Relaxed structures: amorphous Al80Si20 oxynitride with 44% N

A learned potential made each cell by melting and quenching, and DFT then relaxed it at 0 K.

A cell of the glass, with its volume free (Al36N26O33Si9), relaxed in r2SCAN+rVV10:
104
Lattice="10.3444 0 0 0 10.3444 0 0 0 10.3444" pbc="T T T"
Al 6.928 0.229 0.145
Al 4.8 6.638 0.054
N 6.658 6.729 0.122
O 1.076 7.937 0.074
Al 9.727 8.938 0.096
O 0.628 5.038 0.239
Al 2.522 9.045 0.351
N 4.359 2.156 0.697
Al 6.787 4.752 0.844
N 4.69 4.965 0.884
O 10.059 0.052 0.956
Al 0.386 6.601 0.995
N 4.174 8.131 1.04
O 9.139 7.506 1.098
Al 2.671 1.775 1.36
O 9.418 3.217 1.356
Si 7.575 7.061 1.546
O 6.876 3.117 1.778
N 6.125 0.23 1.936
Al 5.514 2.046 2.057
Al 0.546 4.169 2.124
O 2.006 9.061 2.127
Si 5.242 9.022 2.162
N 2.197 3.319 2.328
Al 3.604 4.572 2.323
N 7.603 5.615 2.362
O 6.798 8.302 2.382
N 0.776 5.981 2.627
Al 9.929 0.092 2.663
Al 3.113 7.717 2.756
O 3.292 0.963 2.868
Al 8.352 3.045 2.896
O 8.536 1.205 2.973
O 4.665 3.412 3.236
O 3.553 6.052 3.266
Al 7.439 10.08 3.267
O 10.02 3.526 3.62
N 4.343 8.899 3.578
Al 2.349 9.962 3.634
O 0.845 0.724 3.688
N 9.09 9.219 3.831
Al 3.356 2.342 3.939
Al 7.235 5.594 4.141
Si 1.123 6.459 4.174
O 1.969 7.858 4.236
Al 0.482 2.278 4.506
N 7.428 3.668 4.558
O 5.58 5.473 4.713
Al 5.514 3.653 4.94
O 7.193 0.196 4.98
O 4.874 1.913 4.966
Si 8.925 7.957 5.004
Al 3.862 5.906 5.087
O 10.094 6.741 5.156
N 7.494 7.145 5.176
N 2.141 2.511 5.339
N 1.853 5.377 5.285
Al 8.938 0.171 5.418
Al 4.106 8.942 5.365
O 2.701 10.066 5.421
N 9.5 1.917 5.82
Al 5.965 1.01 5.959
Si 8.159 3.099 6.019
Si 2.415 4.001 6.176
N 4.222 7.316 6.234
N 4.09 4.323 6.254
O 9.367 8.973 6.325
O 5.164 9.871 6.418
Al 6.182 7.076 6.46
Al 2.512 1.067 6.555
Al 0.397 5.571 6.636
N 6.961 2.24 6.907
N 9.048 4.33 6.959
Al 0.032 2.624 7.391
O 1.065 1.112 7.525
N 1.29 4.104 7.473
O 6.586 5.565 7.484
O 1.25 7.098 7.461
O 3.732 1.338 7.706
Al 4.965 4.801 7.82
Al 3.073 7.305 7.758
Al 10.135 8.126 7.769
O 6.269 8.155 7.933
Al 5.045 9.446 8.125
Si 8.177 5.247 8.178
N 8.876 6.85 8.31
Al 6.453 2.113 8.647
O 3.446 8.776 8.681
O 4.054 6.134 8.764
O 10.262 9.522 8.83
N 5.356 3.505 8.97
Al 7.45 7.724 9.139
N 5.64 0.429 9.212
Al 0.741 0.748 9.277
N 10.266 2.508 9.281
Al 1.181 3.966 9.329
Al 3.911 1.182 9.43
O 2.755 3.505 9.734
N 8.01 4.361 9.654
O 7.761 1.739 9.952
O 7.927 9.197 10.031
Si 8.882 2.988 10.159
Si 4.292 3.639 10.222
N 2.32 0.546 10.28

A cell of the glass, with its volume free (Al36N26O33Si9), relaxed in r2SCAN+rVV10:
104
Lattice="10.4404 0 0 0 10.4404 0 0 0 10.4404" pbc="T T T"
N 10.285 3.789 0.181
Si 5.637 1.98 0.346
Al 1.757 6.762 0.481
O 7.724 4.907 0.751
N 6.599 0.451 0.892
Al 1.626 3.612 0.942
O 9.126 1.409 0.993
O 2.533 5.184 0.973
Al 5.987 9.08 1.138
Al 8.659 8.139 1.167
N 2.622 0.006 1.315
Al 8.702 3.269 1.345
Al 3.117 8.739 1.444
O 5.142 5.58 1.506
O 9.694 6.779 1.481
N 4.916 2.192 1.813
O 9.443 9.513 1.95
Al 6.876 5.975 2.019
N 1.65 7.824 2.002
N 7.068 7.872 2.027
O 4.659 8.554 2.226
N 1.986 2.675 2.449
O 7.25 2.915 2.513
Al 6.453 1.283 2.672
Al 9.461 0.869 2.774
Al 0.32 8.806 2.841
Al 2.13 0.821 2.862
Al 4.307 5.698 3.012
Al 3.761 2.672 3.058
O 0.641 5.121 3.084
Al 9.574 6.097 3.086
N 9.634 2.789 3.177
O 8.063 5.302 3.342
Al 1.532 6.621 3.318
Al 0.799 3.427 3.607
O 5.723 10.379 3.628
N 0.607 0.009 3.718
O 7.968 0.759 3.744
Al 5.859 8.45 3.667
O 5.74 6.354 3.839
Al 8.121 3.539 3.921
O 4.118 4.174 3.875
O 3.018 6.307 4.061
N 0.017 7.381 4.164
N 3.326 1.303 4.289
Al 4.639 0.186 5.032
O 7.146 8.629 5.091
O 6.805 3.66 5.154
Al 5.901 5.191 5.202
N 4.566 8.639 5.207
N 1.584 3.551 5.324
Al 2.94 4.916 5.261
Al 7.583 0.365 5.418
Si 0.486 10.093 5.409
Al 2.409 1.891 5.814
O 9.43 4.592 5.91
Si 0.469 7.266 5.874
N 1.461 8.725 5.934
N 9.309 10.01 6.077
O 4.42 4.951 6.196
N 5.863 0.949 6.342
O 0.866 1.045 6.273
Al 5.865 7.884 6.323
Al 8.437 8.448 6.32
Si 3.189 8.755 6.264
O 8.325 1.899 6.415
Si 0.551 4.404 6.448
N 1.513 5.923 6.379
O 3.388 10.397 6.516
Al 6.724 2.594 6.628
N 6.589 6.183 6.623
N 9.509 7.14 6.821
Al 8.384 5.697 6.948
Al 9.67 1.084 7.155
O 3.349 2.35 7.238
O 7.05 8.685 7.521
N 3.633 7.698 7.552
Al 4.401 0.927 7.752
Al 5.281 5.204 7.787
O 6.418 3.754 7.925
N 0.531 3.955 8.064
Al 2.42 6.275 8.064
O 8.476 5.107 8.71
O 10.044 1.479 8.797
Al 3.347 3.203 8.793
N 3.606 5.01 8.76
O 7.832 0.178 9.022
O 3.536 10.218 9.001
Al 4.025 8.556 9.118
Si 7.288 9.064 9.072
Si 0.456 2.758 9.287
Al 10.174 5.152 9.325
O 0.998 6.428 9.341
N 4.617 1.944 9.454
O 5.937 5.529 9.509
Si 7.188 4.411 9.617
O 5.783 8.819 9.748
N 2.032 2.466 9.897
O 8.365 8.242 9.888
N 7.231 2.704 10.2
Al 3.088 0.957 10.312
Si 7.908 1.111 10.381
Al 4.235 5.753 10.409
N 3.414 7.498 10.427

A cell of the glass, with its volume free (Al36N26O33Si9), relaxed in r2SCAN+rVV10:
104
Lattice="10.4032 0 0 0 10.4032 0 0 0 10.4032" pbc="T T T"
O 7.07 2.191 0.103
N 1.577 7.71 0.076
Al 0.926 1.72 0.248
N 5.568 4.957 0.152
Al 6.958 6.176 0.158
Al 6.406 8.861 0.173
Si 5.901 1.045 0.254
O 4.639 8.459 0.338
O 9.471 9.477 0.372
O 2.566 4.726 0.823
O 6.992 10.292 1.089
O 4.658 0.937 1.303
Al 9.152 7.917 1.341
Si 3.034 0.642 1.38
O 7.379 7.333 1.444
O 10.039 1.499 1.488
Al 8.775 0.211 1.632
Al 4.38 5.159 1.758
O 10.26 6.645 1.941
Al 1.586 7.267 1.941
N 2.154 1.997 2.042
O 3.459 6.769 1.977
Al 4.073 8.403 1.974
Si 2.147 3.75 2.127
O 0.554 4.101 2.327
N 2.908 9.716 2.48
O 9.042 9.158 2.678
Al 9.589 2.675 2.763
N 8.441 4.114 2.877
O 5.518 8.398 2.904
O 8.328 1.25 3.078
N 5.81 5.322 3.126
Al 9.775 5.367 3.116
N 3.413 4.236 3.168
Al 6.704 6.92 3.254
N 6.079 2.537 3.638
Si 6.961 4.075 3.679
N 1.602 7.695 3.706
Al 1.684 1.431 3.917
Si 2.279 9.199 4.018
Si 7.045 1.214 4.074
O 0.315 2.48 4.236
Al 4.402 3.022 4.171
N 8.263 7.018 4.191
Al 8.456 8.823 4.274
Si 5.358 8.799 4.546
N 6.716 9.894 4.531
Al 4.447 5.708 4.572
O 3.318 1.726 4.671
O 5.554 7.204 4.921
N 1.317 10.308 4.868
N 10.379 5.305 4.956
Al 1.3 6.597 5.137
N 3.779 9.221 5.176
O 7.705 1.544 5.546
N 7.41 4.432 5.452
Al 0.346 3.576 5.631
N 4.718 4.116 5.642
Al 8.689 5.906 5.605
N 3.033 6.212 5.773
O 9.007 9.492 5.82
Al 3.75 0.644 6.014
Al 0.33 9.481 6.24
O 1.219 7.94 6.385
Al 7.318 10.267 6.371
Al 8.095 2.971 6.501
Al 3.04 7.916 6.527
Si 6.077 4.482 6.648
Al 3.205 4.582 6.631
O 1.716 3.701 6.725
N 5.406 0.63 6.802
N 9.798 2.725 6.992
O 6.523 8.723 7.092
N 8.627 6.401 7.375
O 2.849 1.204 7.506
N 5.715 5.862 7.554
Al 6.979 7.14 7.707
N 6.778 3.324 7.812
O 7.878 0.707 7.918
Al 5.173 9.576 7.891
Al 9.588 1.108 8.093
Al 6.237 1.587 8.1
N 3.445 8.9 8.087
N 0.373 9.958 8.095
O 3.841 3.993 8.188
Al 0.567 3.403 8.366
Al 2.175 10.314 8.517
Al 3.37 2.406 8.772
Si 9.336 5.943 8.842
N 0.391 5.138 8.937
Al 4.69 5.329 8.953
O 3.29 6.321 9.184
O 4.952 1.948 9.402
O 10.07 2.083 9.427
O 6.737 7.548 9.448
O 5.906 10.195 9.417
O 1.89 2.876 9.537
Al 0.124 8.714 9.598
Al 6.897 3.736 9.703
Al 3.246 8.006 9.7
O 8.136 5.079 9.79
O 9.399 7.297 9.811
Al 1.749 5.767 9.944
N 2.252 0.358 10.288

A cell of the glass, with its volume free (Al36N26O33Si9), relaxed in r2SCAN+rVV10:
104
Lattice="10.3796 0 0 0 10.3796 0 0 0 10.3796" pbc="T T T"
O 4.817 9.834 0.084
Si 7.909 4.897 0.167
O 2.235 0.524 0.289
Al 9.959 6.512 0.366
Al 0.649 3.908 0.61
Al 9.31 1.129 0.655
O 0.442 8.133 0.84
Al 6.436 0.539 0.86
O 6.804 3.965 0.907
N 3.924 5.09 0.926
N 2.894 7.937 1.007
N 7.413 9.23 1.002
Al 4.414 6.825 1.093
Al 3.376 9.751 1.135
Al 5.131 3.466 1.156
N 8.085 6.363 1.242
Si 6.841 7.638 1.188
O 7.866 1.499 1.553
O 5.266 1.648 1.704
Al 1.777 1.356 1.85
N 0.721 5.612 1.837
O 0.022 0.569 2.043
N 1.623 3.159 2.142
Al 1.412 7.256 2.189
N 5.598 7.481 2.285
Al 2.969 4.519 2.406
N 3.037 0.262 2.751
N 8.993 3.872 2.856
O 4.475 3.634 2.989
Al 8.298 5.562 3.026
Al 7.92 2.483 3.096
Al 0.345 4.248 3.122
Al 4.661 1.116 3.347
Si 9.818 0.133 3.518
O 6.023 10.21 3.538
O 2.965 5.768 3.65
Al 5.432 8.462 3.74
O 6.714 5.48 3.871
N 1.332 7.903 3.943
O 9.03 9.118 3.904
O 8.61 1.082 4.054
Al 2.429 9.524 4.136
O 6.567 2.689 4.336
Al 5.553 4.241 4.261
N 3.824 8.361 4.43
O 0.726 0.113 4.474
N 9.047 6.349 4.615
Si 2.78 7.062 4.607
Al 7.473 9.945 4.616
Al 10.047 7.847 4.824
O 0.66 4.289 4.861
O 6.703 8.251 5.011
N 4.414 1.372 5.178
Al 7.31 6.261 5.414
O 5.028 5.136 5.716
Al 6.075 1.699 5.82
O 1.794 1.701 5.903
Al 9.647 4.929 5.905
O 2.525 9.828 6.13
Al 1.43 3.381 6.168
O 7.885 4.526 6.166
Al 0.793 0.06 6.316
Si 3.274 1.073 6.327
N 2.748 6.722 6.312
N 7.08 0.179 6.393
O 0.003 8.771 6.432
O 2.95 3.957 6.702
Si 3.713 5.347 6.662
Al 6.41 8.756 6.823
N 7.058 7.013 7.156
Al 3.093 8.366 7.197
O 5.949 2.721 7.311
N 0.114 3.648 7.338
N 9.851 6.145 7.29
Al 7.436 3.701 7.643
N 4.788 8.485 7.776
O 0.613 0.79 7.954
N 3.554 1.086 7.982
Al 0.282 7.694 7.983
O 8.382 2.265 8.072
Si 8.39 6.47 8.102
Al 7.55 0.7 8.262
O 4.271 5.481 8.267
Al 10.115 2.278 8.46
Al 5.85 6.33 8.481
Al 0.434 4.99 8.58
Al 4.967 1.982 8.676
N 1.915 8.877 8.66
O 6.933 9.31 8.681
Al 2.116 0.359 8.9
N 7.326 5.161 8.879
N 9.097 7.582 9.207
N 1.19 6.519 9.309
Si 5.417 8.816 9.306
O 8.922 0.251 9.535
O 6.352 1.231 9.504
O 1.752 4.012 9.553
Al 3.404 4.536 9.643
O 4.459 3.124 9.855
Al 8.335 9.028 9.861
N 9.565 4.729 10.104
N 5.737 7.304 10.079
Si 1.747 7.873 10.068
O 0.01 2.256 10.278

A cell of the glass, with its volume free (Al36N26O33Si9), relaxed in r2SCAN+rVV10:
104
Lattice="10.3712 0 0 0 10.3712 0 0 0 10.3712" pbc="T T T"
Al 8.586 7.152 0.17
O 9.68 5.733 0.344
O 1.969 6.359 0.3
O 10.175 8.34 0.417
O 8.544 2.919 0.531
N 3.628 0.588 0.847
O 0.991 3.992 0.8
Al 1.649 8.044 0.945
Si 3.905 2.218 0.985
O 0.232 1.175 1.142
O 5.632 2.586 1.188
Al 3.954 6.433 1.416
Al 0.634 5.609 1.497
O 3.355 8.119 1.577
N 6.084 9.485 1.686
Al 1.143 2.568 1.814
Al 7.23 5.606 1.772
Al 4.219 9.645 1.889
N 8.182 7.237 1.999
N 2.887 2.697 2.267
N 5.6 6.414 2.311
N 8.73 10.12 2.335
O 0.798 7.372 2.448
Al 9.58 8.396 2.38
Al 6.616 7.894 2.617
Si 10.081 0.68 2.654
Al 6.195 2.974 2.842
O 3.2 5.489 2.813
Si 7.142 10.282 2.832
O 7.459 4.239 2.991
O 0.831 9.844 2.989
O 0.225 5.251 3.246
Si 3.131 3.876 3.424
O 6.77 1.386 3.529
N 0.114 2.148 3.486
O 3.857 9.659 3.649
N 4.824 3.768 3.759
Al 4.942 5.765 3.899
Al 2.142 9.52 4.144
N 6.866 9.111 4.156
Al 0.268 3.86 4.342
Al 0.502 6.805 4.29
O 9.46 8.04 4.35
N 2.073 3.801 4.757
Al 7.671 4.483 4.846
O 4.649 7.313 4.949
Al 5.04 9.033 4.885
N 9.011 0.377 5.097
O 6.492 5.755 5.059
O 1.736 8.068 5.107
Al 0.269 1.233 5.215
Si 8.43 9.12 5.162
O 1.891 0.459 5.256
Al 7.525 1.439 5.414
Al 4.907 3.35 5.531
N 9.335 4.386 5.548
N 6.774 3.099 5.691
O 4.119 5.01 5.881
N 0.876 6.044 6.184
Al 2.361 4.756 6.305
Al 5.302 6.25 6.3
N 4.529 9.831 6.427
Al 3.121 0.77 6.506
O 0.424 2.053 6.726
N 4.247 2.21 6.774
Si 1.625 7.525 6.755
N 8.025 8.859 6.759
Si 9.778 5.304 6.91
O 7.062 0.96 7.115
O 8.51 6.26 7.381
Al 6.626 3.045 7.552
N 3.082 7.332 7.623
Al 5.353 0.688 7.707
O 0.51 8.198 7.685
N 5.935 7.116 7.754
Si 7.612 7.597 7.76
Al 4.558 8.47 7.755
O 5.474 4.456 8.014
Si 0.779 1.282 8.11
N 2.355 0.697 8.162
N 2.529 4.504 8.175
Al 8.202 10.168 8.181
Al 4.036 3.268 8.394
O 10.133 4.694 8.433
N 9.933 0.217 8.678
O 7.871 3.302 8.672
O 5.588 2.151 8.861
Al 2.897 6.143 9.045
N 4.99 9.702 9.062
Al 5.877 5.78 9.153
Al 0.362 9.048 9.192
O 0.472 2.368 9.311
Al 1.2 3.943 9.34
N 7.817 8.341 9.309
Al 3.231 10.287 9.585
Al 8.714 4.431 9.797
N 7.63 0.646 9.873
O 1.979 9.078 9.934
O 4.381 6.121 10.048
Al 6.941 2.323 10.105
O 3.451 3.063 10.053
Al 9.377 1.411 10.156
Al 6.54 9.585 10.174
N 7.258 5.54 10.283

A cell of the glass, with its volume free (Al35N25O33Si9), relaxed in r2SCAN+rVV10:
102
Lattice="10.455 0 0 0 10.455 0 0 0 10.455" pbc="T T T"
Al 1.328 9.08 0.036
N 4.358 0.006 0.555
O 4.094 5.556 0.563
Al 0.434 1.725 0.695
O 5.554 2.712 0.724
O 1.496 0.223 0.757
Al 1.144 4.897 0.836
Al 9.233 7.011 0.919
O 0.354 7.874 0.918
O 9.914 5.304 1.175
N 6.58 8.691 1.219
Si 7.981 9.724 1.315
O 7.025 0.695 1.419
O 7.599 4.102 1.417
O 1.645 3.333 1.464
Si 5.645 10.042 1.656
Al 2.922 0.073 1.89
Al 6.785 2.491 2.023
O 2.035 6.002 1.965
N 9.99 2 2.259
Al 3.764 5.671 2.289
Al 1.394 7.556 2.322
N 9.046 9.537 2.541
Al 8.708 4.984 2.557
O 3.046 1.561 2.725
N 8.377 6.831 2.656
N 2.58 8.861 2.675
Si 2.456 3.036 2.937
O 4.832 6.935 3.023
O 3.667 4.137 3.057
Al 9.867 0.488 3.245
Al 6.632 6.834 3.347
N 5.209 9.952 3.264
Al 4.153 8.525 3.554
Al 9.295 8.159 3.706
N 6.357 2.222 3.763
Si 10.153 2.784 3.794
O 9.293 4.149 3.91
O 0.536 7.609 3.859
N 1.34 3.162 4.235
O 0.834 10.373 4.154
N 6.656 5.306 4.395
Al 1.692 8.891 4.488
Al 5.591 0.731 4.587
N 9.482 1.515 4.799
Al 6.331 3.593 4.916
O 3.402 8.528 5.149
O 6.932 7.721 5.176
O 9.246 9.08 5.272
Al 10.391 0.11 5.792
Si 6.853 6.159 5.811
N 4.236 0.771 5.904
Al 1.407 3.76 5.947
O 4.805 3.673 5.956
N 6.82 0.173 6.065
Al 8.173 1.49 6.072
Al 7.73 9.078 6.124
O 2.189 5.427 6.157
N 7.507 3.204 6.45
N 1.365 9.408 6.41
Al 3.231 9.808 6.403
Al 3.804 4.949 6.648
O 5.437 6.117 6.747
Al 4.122 2.276 6.874
N 10.43 4.183 7.029
N 8.049 5.841 6.959
Si 8.746 4.261 7.137
N 9.461 0.833 7.386
N 2.596 3.174 7.352
Al 5.58 0.176 7.533
O 10.42 7.092 7.524
Al 1.101 5.676 7.661
Si 1.085 8.334 7.66
O 8.252 8.68 7.817
O 2.254 7.271 8.044
O 3.9 9.751 8.019
Al 8.758 7.023 8.131
Al 6.734 3.122 8.202
N 5.376 1.879 8.315
O 3.937 5.373 8.385
Si 5.474 6.025 8.459
Al 9.831 2.229 8.623
N 8.519 3.56 8.823
O 0.474 9.207 8.941
Al 9.262 10.128 8.863
Si 2.197 3.467 8.988
O 6.164 9.781 9.046
N 6.182 4.655 9.208
N 5.297 7.411 9.305
O 0.942 2.529 9.494
N 1.67 5.101 9.481
Al 3.117 6.528 9.578
Al 4.432 9.068 9.562
Al 6.921 8.269 9.834
O 3.498 2.98 9.899
N 8.234 6.644 9.868
O 9.583 1.074 10.007
Al 4.725 1.577 10.057
Al 7.862 4.766 10.115
O 2.872 8.22 10.265
O 8.544 9.264 10.283
Al 4.829 4.125 10.377
